Y2SeTe2 (P-6m2)

The formula and the starting structure were drawn at random, so another structure may well be more stable.

The geometry is from PBE (Quantum ESPRESSO, 90 Ry cutoff) under symmetry constraints. Single-point runs followed with G0W0@PBE (VASP). Values from the machine-learned potential PET-OMat-S and r2SCAN (VASP) follow a separate relaxation.

Computing times, on virtual CPUs of a shared Intel Xeon (Granite Rapids) server
Method | k-points | One run
PBE (Quantum ESPRESSO) | 9×9×4 | 2.6 min on 8 CPUs
r2SCAN (VASP) | 9×9×4 | not given
HSEsol (our DFT code) | 5×5×2 | not given
G0W0@PBE (VASP) | 4×4×2 | not given
PET-OMat-S | n/a | under 1 s on 1 CPU
One run is the wall time to compute the 5-atom cell from scratch, at fixed geometry with those k-points, plus any analysis of its bands, orbitals and charges, which differs between methods.

The G0W0@PBE k-mesh misses a band edge, which was reached by a step of 0.27 eV along the PBE bands. Spin-orbit coupling is left out of the properties listed below, though the crystal holds Te.

The crystal is hexagonal (P-6m2). Its primitive cell in POSCAR format:
Y2SeTe2
1.0
4.6122 0 0
-2.3061 3.9943 0
0 0 9.7961
Se Y Te
1 2 2
Direct
0 0 0.5
0.3333 0.6667 0
0.6667 0.3333 0.5
0.6667 0.3333 0.1813
0.6667 0.3333 0.8187

At 0 K, PBE+D3(BJ) in our DFT code finds it unstable, with imaginary vibration at the zone centre (down to 35i cm⁻¹).

Band gap (eV): PBE gives 0.62, G0W0@PBE gives 1.63, r2SCAN gives 0.91
Formation energy (eV/atom): PBE gives −1.391, PET-OMat-S gives −1.395, r2SCAN gives −1.644
Volume per atom (Å³): PBE gives 36.09, PET-OMat-S gives 36.15, r2SCAN gives 35.82
Bulk modulus (GPa): PET-OMat-S gives 44
Harmonic-mean electron mass (m_e): r2SCAN gives 0.903
Harmonic-mean hole mass (m_e): r2SCAN gives 0.25
Shear modulus (GPa): PET-OMat-S gives 14

In PBE the gap is indirect; the valence edge is mainly Te p and Se p; the conduction edge is mainly Y d.